Relaxed structures from a DFT study of La on Ta's site in a stack of amorphous Ta2O5 between TiN(001) electrodes with 5.2 more O per nm²

They can include metastable forms and reference structures, such as a clean host or a free molecule. Learned potentials proposed many of the starting structures, and made any amorphous part.

A periodic cell (LaN65O112Ta39Ti65), relaxed in r2SCAN:
282
Lattice="10.79 0 0 0 10.79 0 -1.1909 1.031 29.9205" pbc="T T T"
Ti 9.651 1.343 0.047
Ti 10.445 7.907 0.014
Ti 7.122 2.899 0.094
Ti 0.598 3.781 0.099
Ti 6.35 7.134 0.104
Ti 1.325 10.425 0.107
N 2.608 4.206 0.237
N 7.557 0.86 0.318
N 0.958 1.718 0.317
N 5.066 2.513 0.281
N 9.226 3.337 0.318
N 6.77 5 0.3
N 0.095 5.871 0.268
N 4.228 6.717 0.276
N 8.404 7.508 0.259
N 1.788 8.377 0.307
N 5.943 9.208 0.304
N 10.063 10.01 0.323
N 3.411 0.082 0.416
Ti 5.503 0.464 0.406
N 5.501 0.47 2.344
N 9.654 1.299 2.344
N 7.152 2.95 2.324
N 0.525 3.794 2.31
Ti 2.609 4.2 2.33
N 4.666 4.622 2.323
Ti 6.749 5.04 2.334
N 8.819 5.442 2.335
Ti 0.101 5.867 2.326
N 2.175 6.276 2.322
Ti 4.231 6.675 2.32
N 6.328 7.097 2.308
Ti 8.415 7.51 2.338
N 10.478 7.93 2.318
Ti 1.78 8.34 2.343
N 7.991 9.589 2.338
N 1.338 10.424 2.334
Ti 7.625 0.874 2.403
Ti 0.942 1.722 2.372
N 3.007 2.138 2.38
Ti 5.046 2.597 2.386
Ti 9.228 3.387 2.356
N 3.841 8.767 2.354
Ti 5.916 9.131 2.392
Ti 10.067 9.999 2.361
Ti 3.372 10.85 2.412
Ti 5.504 0.463 4.445
N 0.095 5.86 4.444
Ti 6.33 7.103 4.447
N 7.576 0.881 4.5
Ti 9.638 1.305 4.476
N 0.931 1.712 4.476
Ti 3.012 2.134 4.507
N 5.083 2.545 4.489
Ti 7.155 2.962 4.468
N 9.229 3.374 4.471
Ti 0.511 3.799 4.462
N 2.594 4.203 4.451
Ti 4.667 4.617 4.475
N 6.74 5.03 4.481
Ti 8.813 5.439 4.46
Ti 2.172 6.272 4.481
N 4.253 6.687 4.457
N 8.396 7.517 4.465
Ti 10.464 7.921 4.475
N 1.757 8.347 4.453
Ti 3.837 8.757 4.492
N 5.915 9.175 4.481
Ti 7.989 9.595 4.47
N 10.055 10.012 4.476
Ti 1.342 10.419 4.472
N 3.419 10.84 4.502
Ti 0.057 5.859 6.549
Ti 1.75 8.366 6.545
N 5.505 0.465 6.605
Ti 7.58 0.876 6.605
N 9.638 1.301 6.628
Ti 0.916 1.685 6.575
Ti 5.11 2.55 6.611
N 7.157 2.961 6.636
Ti 9.2 3.376 6.599
N 0.509 3.786 6.58
Ti 2.608 4.183 6.568
N 4.676 4.609 6.625
Ti 6.751 5.052 6.628
N 8.802 5.452 6.586
N 2.171 6.268 6.603
Ti 4.286 6.659 6.563
N 6.322 7.101 6.598
Ti 8.361 7.509 6.609
N 10.458 7.938 6.599
N 3.835 8.757 6.599
Ti 5.934 9.176 6.596
N 7.983 9.597 6.615
Ti 10.036 10.026 6.579
N 1.338 10.422 6.609
Ti 3.424 10.859 6.591
N 3.012 2.121 6.659
N 0.956 1.697 8.623
N 9.225 3.398 8.609
N 2.58 4.172 8.586
N 0.075 5.868 8.601
N 4.241 6.673 8.648
N 1.736 8.323 8.581
N 5.9 9.178 8.611
N 3.418 10.853 8.641
N 7.583 0.887 8.716
N 5.106 2.515 8.66
N 6.736 5.061 8.714
N 8.375 7.519 8.651
Ti 3.809 8.706 8.734
N 10.045 10.033 8.67
Ti 2.994 2.101 8.845
Ti 0.505 3.816 8.767
Ti 2.162 6.263 8.781
Ti -0.292 7.945 8.766
Ti 1.311 10.424 8.922
Ti 5.513 0.462 8.985
Ti 9.664 1.299 8.989
Ti 7.208 2.993 8.951
Ti 4.635 4.578 8.971
Ti 7.979 9.588 9.033
Ti 6.269 7.127 9.083
Ti 8.822 5.523 9.152
O 0.465 3.771 10.525
O 3.598 8.83 10.532
O 2.14 6.071 10.639
O -0.313 7.938 10.576
O 7.473 3.19 10.717
O 4.346 4.253 10.678
O 1.576 10.438 10.676
O 5.217 11.067 10.719
O 9.943 1.483 10.758
O 6.159 7.415 10.804
O 7.746 9.465 10.78
O 3.13 1.795 10.926
O 8.949 5.816 10.884
Ta 3.413 10.472 11.391
Ta 0.12 2.606 12.017
Ta 9.839 7.225 12.158
Ta 3.871 3.131 12.266
Ta 6.653 8.731 12.3
Ta 2.103 5.658 12.416
O 5.687 2.771 12.46
Ta 7.459 3.523 12.603
O 1.811 3.615 12.56
O 4.741 9.459 12.619
O 9.489 3.53 12.702
O 0.264 5.964 12.901
O 8.149 7.684 12.895
O 0.758 1.119 13.019
O 2.776 7.256 13.008
O -0.097 8.693 13.002
O 2.554 10.049 13.137
O 3.813 4.865 13.153
O 6.861 5.144 13.264
O 7.064 10.273 13.287
O 5.616 7.524 13.645
O 3.677 1.919 13.839
Ta 0.632 10.192 13.914
O 7.759 2.256 13.95
Ta 3.768 8.533 14.087
O 9.515 10.744 14.055
Ta 7.889 0.539 14.72
Ta 5.74 5.816 14.801
O 1.725 8.594 14.961
O 5.516 3.903 15.134
O 4.142 6.859 15.371
Ta 4.465 2.325 15.479
O 4.385 9.616 15.48
O 6.061 1.083 15.564
O 7.342 6.388 15.67
O 0.59 10.739 15.701
O 7.284 9.755 15.846
O 9.818 8.105 15.851
O 3.085 3.385 16.22
O 1.007 5.913 16.25
O 8.824 1.12 16.465
Ta 0.887 7.727 16.518
O 0.536 2.855 16.633
Ta 8.058 8.169 16.573
O 4.132 1.031 16.922
O 5.494 5.545 17.039
Ta 5.476 10.271 16.978
Ta 0.049 1.137 17.11
O 5.924 8.257 17.14
Ta 1.735 4.33 17.331
O 2.612 8.091 17.352
O 7.726 3.468 17.454
Ta 4.189 7.067 17.527
Ta 7.207 5.246 17.763
O 3.083 5.563 17.851
O 8.487 6.637 17.9
O 8.597 9.083 18.094
O 1.296 11.172 18.161
O 6.705 11.293 18.157
Ta 8.028 1.791 18.347
O 0.177 7.849 18.333
O 4.447 9.845 18.616
O 9.78 1.367 18.767
O 2.358 3.212 18.81
O 0.438 4.654 18.774
La 3.265 1.134 19.128
O 4.641 7.359 19.281
O 6.868 5.268 19.517
Ta 9.419 7.859 19.462
O 7.878 2.555 20.107
Ta 1.165 3.725 20.311
O 7.452 8.064 20.25
Ta 3.859 8.82 20.369
O 9.187 6.321 20.473
O 5.075 1.381 20.561
O 9.718 9.106 20.898
O 2.739 10.32 20.921
O 1.714 1.922 20.966
O 2.378 4.854 21.039
O 2.856 7.473 21.141
O -0.531 3.57 21.192
Ta 7.24 6.378 21.265
O 7.242 10.78 21.312
O 5.387 6 21.508
O 5.047 9.042 21.724
Ta 8.505 3.153 21.827
Ta 8.119 9.281 21.923
Ta 5.781 1.039 22.187
Ta 3.6 5.935 22.224
O 7.967 4.864 22.253
Ta 2.143 11.557 22.498
O 6.79 2.494 22.618
O 7.468 7.628 22.721
O 4.02 1.493 23.033
O 3.999 4.324 23.186
O 0.524 10.984 23.201
O 9.291 2.141 23.264
O 1.812 5.944 23.273
O 8.875 10.077 23.433
O 1.819 2.42 23.523
O 4.167 7.223 23.531
O 2.989 9.991 23.568
O 5.913 10.394 23.615
Ta 4.552 9.097 23.789
Ta 3.37 2.987 24.416
Ta 9.785 11.501 24.377
Ta 1.45 5.917 25.023
O 0.477 7.637 25.028
O 5.227 3.011 25.325
O 2.535 4.336 25.453
O -0.197 5.055 25.488
O 0.315 1.404 25.646
O 4.807 8.719 25.651
O 8.382 1.229 25.758
O 3.073 1.495 25.791
O 7.91 4.274 25.86
O 9.619 10.011 25.907
O 5.497 5.876 25.983
O 2.672 6.987 26.084
Ta 6.131 4.16 26.384
O 9.228 7.215 26.434
O 1.369 9.84 26.352
Ta -0.034 8.579 26.532
Ta 9.196 5.428 26.718
Ta 4.386 7.209 26.715
Ta 1.701 11.687 26.847
Ta 8.798 11.199 27.389
O 1.871 2.526 28.096
O 3.706 5.828 28.138
O 7.637 5.989 28.07
O 0.787 7.605 28.074
O 7.077 10.708 28.107
O 8.55 2.19 28.212
O 5.871 3.718 28.162
O -0.637 4.814 28.204
O 5.04 8.129 28.23
O 9.349 9.238 28.174
O 2.741 10.529 28.238
O -0.081 11.445 28.174
Ti 1.844 3.057 29.76
Ti 3.48 5.65 29.84
Ti 7.607 6.372 29.771
Ti 0.996 7.38 29.821
Ti 2.68 9.906 29.853
Ti 6.78 10.648 29.892

A periodic cell (LaN65O112Ta39Ti65), relaxed in r2SCAN:
282
Lattice="10.79 0 0 0 10.79 0 -1.1909 1.031 29.9205" pbc="T T T"
Ti 9.694 1.345 0.046
Ti 10.489 7.899 0.007
Ti 7.166 2.895 0.086
Ti 0.637 3.78 0.088
Ti 6.395 7.139 0.082
Ti 1.379 10.426 0.096
N 2.658 4.206 0.206
N 0.135 5.87 0.242
N 4.279 6.715 0.238
N 8.45 7.502 0.23
N 7.599 0.858 0.293
N 1.002 1.721 0.301
N 5.113 2.514 0.252
N 9.269 3.34 0.296
N 6.813 5.007 0.266
N 1.838 8.372 0.282
N 5.989 9.205 0.285
N 10.106 10.008 0.294
N 3.451 0.08 0.395
Ti 5.543 0.458 0.377
N 5.54 0.465 2.315
N 9.694 1.294 2.318
Ti 0.983 1.72 2.35
N 7.191 2.946 2.296
Ti 9.266 3.385 2.334
N 0.568 3.791 2.286
Ti 2.657 4.2 2.298
N 4.709 4.617 2.3
Ti 6.785 5.036 2.307
N 8.859 5.437 2.304
Ti 0.142 5.862 2.303
N 2.218 6.27 2.289
Ti 4.276 6.664 2.294
N 6.369 7.092 2.276
Ti 8.454 7.502 2.313
N 10.519 7.924 2.285
Ti 1.824 8.333 2.317
N 3.883 8.76 2.321
N 8.032 9.584 2.309
Ti 10.107 9.994 2.334
N 1.379 10.419 2.31
Ti 7.662 0.868 2.376
N 3.049 2.135 2.352
Ti 5.086 2.598 2.355
Ti 5.957 9.125 2.364
Ti 3.414 10.845 2.386
Ti 5.541 0.453 4.413
Ti 9.676 1.296 4.446
N 0.967 1.703 4.448
Ti 7.191 2.954 4.438
N 9.266 3.365 4.446
Ti 0.549 3.793 4.433
N 2.632 4.197 4.424
Ti 4.703 4.611 4.449
Ti 8.851 5.431 4.431
N 0.134 5.852 4.42
Ti 2.21 6.264 4.447
N 4.289 6.679 4.43
Ti 6.367 7.094 4.417
N 8.434 7.507 4.436
Ti 10.502 7.91 4.44
N 1.795 8.337 4.427
Ti 8.025 9.584 4.44
N 10.093 10.002 4.447
Ti 1.379 10.407 4.443
N 7.612 0.871 4.471
Ti 3.049 2.128 4.489
N 5.12 2.537 4.457
N 6.776 5.021 4.452
Ti 3.875 8.748 4.459
N 5.951 9.166 4.453
N 3.456 10.83 4.469
Ti 0.942 1.675 6.543
Ti 2.641 4.192 6.543
Ti 0.102 5.848 6.527
Ti 4.309 6.651 6.541
Ti 1.786 8.343 6.521
Ti 10.074 10.01 6.547
N 5.537 0.453 6.564
Ti 7.612 0.863 6.577
N 9.671 1.288 6.595
N 3.043 2.111 6.635
Ti 5.147 2.533 6.576
N 7.19 2.947 6.605
Ti 9.235 3.368 6.572
N 0.544 3.775 6.553
N 4.708 4.597 6.595
Ti 6.779 5.034 6.599
N 8.838 5.439 6.55
N 2.206 6.258 6.58
N 6.355 7.087 6.568
Ti 8.401 7.492 6.581
N 10.493 7.923 6.567
N 3.868 8.743 6.573
Ti 5.96 9.168 6.566
N 8.016 9.582 6.584
N 1.371 10.408 6.576
Ti 3.458 10.833 6.555
N 0.984 1.68 8.589
N 5.13 2.498 8.63
N 9.259 3.38 8.583
N 2.61 4.175 8.567
N 0.124 5.851 8.58
N 4.262 6.656 8.62
N 8.408 7.505 8.603
N 1.769 8.307 8.558
N 5.921 9.167 8.574
N 10.075 10.015 8.633
N 3.443 10.836 8.592
N 7.611 0.864 8.672
Ti 3.024 2.076 8.736
Ti 0.544 3.805 8.749
N 6.76 5.029 8.68
Ti 3.836 8.703 8.737
Ti 2.2 6.251 8.816
Ti -0.263 7.928 8.756
Ti 7.226 2.959 8.904
Ti 1.341 10.407 8.889
Ti 5.523 0.437 8.986
Ti 9.697 1.286 8.953
Ti 4.659 4.55 8.959
Ti 6.298 7.095 9.007
Ti 8.007 9.573 8.964
Ti 8.851 5.494 9.122
O 0.538 3.74 10.504
O -0.308 7.904 10.543
O 3.612 8.838 10.526
O 1.588 10.406 10.644
O 9.973 1.469 10.714
O 7.472 3.059 10.681
O 4.359 4.214 10.663
O 2.217 6.129 10.699
O 6.17 7.358 10.714
O 7.763 9.431 10.712
O 5.2 11.038 10.694
O 8.965 5.754 10.82
O 3.133 1.746 10.972
Ta 3.373 10.459 11.451
Ta 0.154 2.573 11.99
Ta 3.874 3.091 12.24
Ta 9.874 7.229 12.17
Ta 6.688 8.686 12.203
O 5.661 2.671 12.438
Ta 2.098 5.642 12.464
Ta 7.475 3.365 12.565
O 1.835 3.628 12.585
O 4.777 9.475 12.601
O 9.486 3.427 12.688
O 0.231 5.857 12.831
O 8.123 7.604 12.826
O 0.776 1.076 12.939
O -0.054 8.608 12.997
O 3.876 4.891 13.132
O 6.865 4.996 13.172
O 2.535 9.911 13.158
O 7.09 10.168 13.214
O 2.556 7.21 13.338
O 5.503 7.42 13.431
O 3.633 1.908 13.833
O 7.713 2.118 13.933
Ta 3.855 8.464 14.007
Ta 0.518 10.25 14.03
O 9.458 10.535 14.032
Ta 5.64 5.705 14.58
Ta 7.777 11.201 14.773
O 1.223 8.781 15.235
O 5.352 3.899 15.275
O 4.213 6.782 15.393
O 5.909 0.955 15.504
Ta 4.308 2.295 15.519
O 7.045 6.412 15.532
O 4.186 9.52 15.476
O 0.591 11.266 15.616
O 7.105 9.577 15.821
O 9.555 7.931 16.005
O 8.823 0.857 16.247
O 2.786 3.226 16.176
O 0.816 5.867 16.324
Ta 7.803 7.953 16.648
Ta 0.674 7.69 16.676
O 4.028 0.99 16.948
O 0.098 2.995 16.928
Ta 5.361 10.217 16.951
Ta -0.267 1.199 17.191
O 5.712 8.222 17.216
Ta 1.549 4.3 17.345
O 2.48 7.918 17.379
O 5.526 5.472 17.544
Ta 4.111 6.955 17.542
O 3.029 5.41 17.703
O 8.234 6.393 17.962
O 7.284 3.094 18.09
O 6.551 11.136 18.13
O 8.282 8.914 18.197
Ta 7.064 4.963 18.349
O 1.013 11.238 18.262
O -0.019 7.955 18.469
O 9.223 1.114 18.747
O 4.248 9.833 18.653
O 2.196 3.182 18.829
O 0.475 4.847 18.959
La 3.069 1.116 19.098
Ta 7.516 1.55 19.244
O 4.427 7.287 19.34
Ta 9.228 7.996 19.611
O 6.826 5.189 20.109
O 5.535 1.91 20.277
Ta 3.76 8.818 20.343
Ta 1.236 3.897 20.418
O 7.298 8.173 20.481
O 8.294 2.835 20.587
O 9.06 6.456 20.662
O 1.681 2.023 21.049
O 2.639 4.914 20.966
O 9.49 9.277 20.977
O 2.764 10.428 20.974
O 7.314 11.112 20.956
O 2.707 7.568 21.242
O -0.264 4.015 21.606
Ta 7.23 6.529 21.595
O 5.028 9.053 21.623
O 5.361 6.209 21.757
Ta 7.834 9.552 21.998
Ta 5.877 1.433 22.065
Ta 8.777 3.532 22.218
Ta 3.554 6.069 22.279
Ta 2.179 0.85 22.522
O 8.045 5.189 22.736
O 4.156 1.705 22.817
O 6.954 2.672 22.808
O 7.248 7.955 22.967
O 6.182 10.53 23.167
O 0.6 11.009 23.238
O 4.016 4.477 23.292
O 1.787 5.917 23.305
O 8.851 10.333 23.349
O 9.496 2.374 23.53
O 1.943 2.452 23.609
O 4.026 7.466 23.575
O 3.261 10.225 23.618
Ta 4.754 9.204 23.68
Ta -0.923 11.567 24.442
Ta 3.447 3.124 24.503
O 0.535 7.683 25.034
Ta 1.506 6 25.071
O 5.302 3.088 25.341
O -0.109 5.098 25.515
O 5.096 8.824 25.54
O 2.606 4.411 25.558
O 0.418 1.436 25.682
O 8.44 1.258 25.788
O 3.184 1.538 25.808
O 7.985 4.295 25.849
O 5.591 5.96 25.938
O 9.671 10.042 25.885
O 2.789 7.115 26.054
Ta 6.209 4.248 26.397
O 9.283 7.249 26.417
O 1.426 9.865 26.361
Ta 4.518 7.353 26.618
Ta 0.019 8.623 26.552
Ta 9.248 5.465 26.72
Ta 1.816 11.714 26.864
Ta 8.852 11.209 27.413
O 7.668 5.987 28.034
O 1.934 2.546 28.09
O 5.931 3.745 28.15
O 3.811 5.883 28.068
O 0.838 7.595 28.051
O 7.122 10.708 28.092
O 8.601 2.199 28.21
O -0.595 4.824 28.193
O 5.094 8.197 28.185
O 9.411 9.247 28.155
O 2.833 10.539 28.225
O -0.015 11.45 28.17
Ti 3.547 5.67 29.747
Ti 1.891 3.072 29.763
Ti 7.647 6.371 29.75
Ti 1.045 7.373 29.807
Ti 2.728 9.897 29.842
Ti 6.823 10.647 29.878

A periodic cell (N65O112Ta40Ti65), relaxed in r2SCAN:
282
Lattice="10.79 0 0 0 10.79 0 -1.1909 1.031 29.9205" pbc="T T T"
Ti 10.491 7.901 0.035
Ti 9.695 1.357 0.056
Ti 7.169 2.91 0.123
Ti 0.64 3.793 0.115
Ti 6.402 7.154 0.111
Ti 1.393 10.441 0.13
N 2.667 4.218 0.216
N 0.133 5.879 0.244
N 4.281 6.729 0.249
N 8.455 7.511 0.235
N 7.603 0.868 0.299
N 1.01 1.732 0.304
N 5.11 2.533 0.261
N 9.272 3.353 0.301
N 6.816 5.019 0.273
N 1.848 8.384 0.29
N 5.995 9.217 0.296
N 10.112 10.021 0.288
N 3.452 0.095 0.401
Ti 5.543 0.469 0.388
N 5.538 0.478 2.327
N 9.692 1.306 2.324
N 7.188 2.958 2.304
Ti 9.266 3.397 2.347
N 0.566 3.804 2.292
Ti 2.656 4.212 2.311
N 4.707 4.631 2.305
Ti 6.786 5.049 2.321
N 8.856 5.449 2.312
Ti 0.134 5.872 2.315
N 2.215 6.283 2.295
Ti 4.276 6.678 2.312
N 6.368 7.104 2.287
Ti 8.452 7.513 2.326
N 10.517 7.936 2.289
Ti 1.822 8.345 2.329
N 3.882 8.773 2.322
N 8.031 9.596 2.314
Ti 10.1 10.008 2.339
N 1.376 10.431 2.314
Ti 7.658 0.878 2.384
Ti 0.983 1.732 2.358
N 3.046 2.148 2.362
Ti 5.081 2.607 2.365
Ti 5.959 9.142 2.373
Ti 3.416 10.861 2.396
Ti 5.533 0.466 4.421
Ti 0.538 3.805 4.439
N 2.623 4.21 4.43
Ti 8.842 5.445 4.442
N 0.124 5.865 4.429
N 4.28 6.691 4.438
Ti 6.359 7.108 4.426
N 8.425 7.52 4.447
N 1.786 8.35 4.434
Ti 1.368 10.421 4.446
N 7.604 0.883 4.48
Ti 9.668 1.308 4.457
N 0.957 1.717 4.455
Ti 3.04 2.14 4.51
N 5.112 2.55 4.466
Ti 7.184 2.966 4.452
N 9.258 3.378 4.457
Ti 4.696 4.624 4.46
N 6.768 5.034 4.463
Ti 2.2 6.277 4.46
Ti 10.493 7.925 4.452
Ti 3.866 8.762 4.47
N 5.943 9.179 4.463
Ti 8.017 9.597 4.452
N 10.084 10.015 4.452
N 3.447 10.843 4.478
Ti 2.618 4.209 6.547
Ti 0.08 5.857 6.537
Ti 4.298 6.665 6.545
Ti 1.769 8.358 6.526
N 5.522 0.466 6.579
Ti 7.598 0.874 6.583
N 9.655 1.301 6.614
Ti 0.919 1.69 6.55
N 3.027 2.124 6.636
Ti 5.137 2.547 6.581
N 7.177 2.961 6.625
Ti 9.226 3.384 6.582
N 0.528 3.789 6.57
N 4.693 4.609 6.612
Ti 6.766 5.048 6.602
N 8.822 5.452 6.572
N 2.188 6.272 6.593
N 6.339 7.1 6.589
Ti 8.384 7.505 6.585
N 10.477 7.937 6.584
N 3.852 8.755 6.582
Ti 5.943 9.184 6.573
N 8.002 9.596 6.602
Ti 10.061 10.025 6.555
N 1.355 10.422 6.585
Ti 3.443 10.837 6.56
N 0.959 1.697 8.6
N 5.112 2.511 8.647
N 9.244 3.398 8.602
N 2.588 4.186 8.575
N 0.093 5.865 8.6
N 4.246 6.663 8.631
N 8.384 7.515 8.62
N 1.745 8.326 8.57
N 5.901 9.181 8.579
N 10.056 10.03 8.646
N 3.42 10.845 8.614
N 7.591 0.877 8.687
Ti 3.003 2.103 8.667
N 6.74 5.05 8.699
Ti -0.279 7.942 8.741
Ti 3.812 8.717 8.727
Ti 0.516 3.817 8.778
Ti 2.18 6.258 8.777
Ti 9.682 1.294 8.948
Ti 7.204 2.967 8.882
Ti 1.322 10.423 8.892
Ti 5.501 0.447 8.987
Ti 4.635 4.566 8.957
Ti 6.272 7.109 8.989
Ti 7.985 9.593 8.955
Ti 8.82 5.516 9.118
O 3.597 8.837 10.538
O 0.51 3.74 10.553
O -0.341 7.942 10.573
O 9.971 1.456 10.75
O 7.466 3.083 10.691
O 4.296 4.22 10.688
O 2.169 6.117 10.685
O 6.106 7.404 10.729
O 7.71 9.462 10.726
O 1.543 10.422 10.663
O 5.181 11.006 10.708
O 8.908 5.802 10.857
O 3.106 1.726 11.069
Ta 3.341 10.466 11.424
Ta 0.116 2.544 12.014
Ta 9.767 7.232 12.121
Ta 6.576 8.725 12.145
Ta 3.847 3.108 12.235
O 5.635 2.691 12.425
Ta 2.039 5.641 12.431
Ta 7.44 3.388 12.546
O 1.819 3.627 12.63
O 9.45 3.404 12.72
O 4.661 9.548 12.686
O 0.176 5.924 12.821
O 8.018 7.692 12.816
O -0.18 8.659 13.038
O 0.668 1.077 13.112
O 3.861 4.938 13.167
O 6.816 5.029 13.164
O 2.557 7.221 13.243
O 2.414 9.952 13.177
O 6.957 10.274 13.181
O 5.358 7.477 13.43
O 3.684 1.949 13.913
O 7.59 2.147 13.956
Ta 0.462 10.168 14.037
Ta 3.676 8.55 14.055
O 9.366 10.594 14.094
Ta 5.52 5.766 14.453
Ta 7.691 11.195 14.686
O 1.388 8.628 15.129
O 5.265 3.961 15.317
O 4.115 6.82 15.434
O 6.899 6.495 15.478
O 4.064 9.638 15.539
Ta 4.304 2.355 15.588
O 5.775 0.968 15.659
O 7.108 9.616 15.817
O 9.557 7.933 15.929
O 0.41 10.867 15.85
O 2.658 3.243 16.043
O 8.725 1.098 16.226
O 0.797 5.779 16.317
Ta 0.676 7.627 16.591
Ta 7.785 7.955 16.556
O 0.083 2.852 16.975
Ta 5.236 10.269 17.006
Ta -0.478 1.119 17.176
O 5.603 8.329 17.224
O 3.907 1.205 17.269
Ta 1.576 4.216 17.267
O 2.438 7.839 17.386
Ta 4.088 6.897 17.489
O 5.498 5.459 17.605
O 2.996 5.34 17.757
O 8.229 6.304 17.791
O 7.348 3.019 18.082
O 8.259 8.831 18.15
O 6.528 11.053 18.201
Ta 7.089 4.906 18.282
O 1.183 11.203 18.343
O -0.017 7.966 18.369
O 3.965 10.057 18.641
O 2.367 2.875 18.704
O 9.265 0.888 18.801
Ta 2.746 0.938 19.003
O 0.608 4.616 18.957
Ta 7.504 1.493 19.261
O 4.442 7.404 19.27
Ta 9.269 7.999 19.572
O 6.955 5.128 20.053
O 5.755 1.927 20.313
Ta 1.438 3.759 20.389
Ta 3.761 8.799 20.353
O 8.457 2.744 20.549
O 9.151 6.421 20.546
O 7.376 8.139 20.469
O 2.782 10.525 20.729
O 1.98 1.881 20.803
O 2.792 4.875 20.883
O 9.59 9.236 20.955
O 7.408 11.036 20.988
O 2.737 7.591 21.272
Ta 7.315 6.481 21.532
O -0.04 3.853 21.562
O 5.059 9.095 21.58
O 5.443 6.184 21.659
Ta 7.966 9.501 22.042
Ta 6.022 1.377 22.102
Ta 8.934 3.474 22.164
Ta 3.649 6 22.273
Ta 2.309 0.801 22.51
O 8.202 5.143 22.631
O 7.12 2.618 22.802
O 4.308 1.641 22.851
O 7.353 7.879 22.941
O 6.305 10.446 23.202
O 0.705 11.053 23.16
O 4.109 4.468 23.284
O 1.866 5.919 23.253
O 2.066 2.486 23.393
O 8.992 10.288 23.352
O 9.613 2.369 23.521
O 4.176 7.422 23.511
O 3.292 10.15 23.489
Ta 4.833 9.165 23.678
Ta 3.491 3.095 24.519
Ta -0.864 11.58 24.504
Ta 1.502 6.014 25.018
O 0.552 7.689 25.021
O 5.318 3.139 25.353
O 2.587 4.369 25.489
O -0.097 5.105 25.488
O 5.049 8.819 25.531
O 0.51 1.43 25.64
O 3.199 1.524 25.75
O 8.527 1.286 25.784
O 8.016 4.286 25.863
O 9.704 10.049 25.905
O 5.631 5.992 25.97
O 2.811 7.064 25.995
Ta 6.25 4.278 26.437
O 9.319 7.25 26.431
O 1.452 9.86 26.366
Ta 0.041 8.613 26.581
Ta 9.276 5.461 26.74
Ta 4.508 7.325 26.677
Ta 1.869 11.696 26.906
Ta 8.895 11.207 27.457
O 7.676 5.963 28.019
O 1.983 2.541 28.078
O 3.812 5.918 28.073
O 0.869 7.604 28.055
O 7.153 10.712 28.092
O 8.612 2.202 28.211
O 5.93 3.751 28.162
O -0.562 4.829 28.196
O 5.097 8.229 28.193
O 9.449 9.259 28.164
O 2.871 10.562 28.233
O 0.029 11.472 28.157
Ti 1.899 3.083 29.767
Ti 3.546 5.683 29.779
Ti 7.651 6.373 29.751
Ti 1.057 7.387 29.834
Ti 2.731 9.902 29.876
Ti 6.828 10.66 29.889
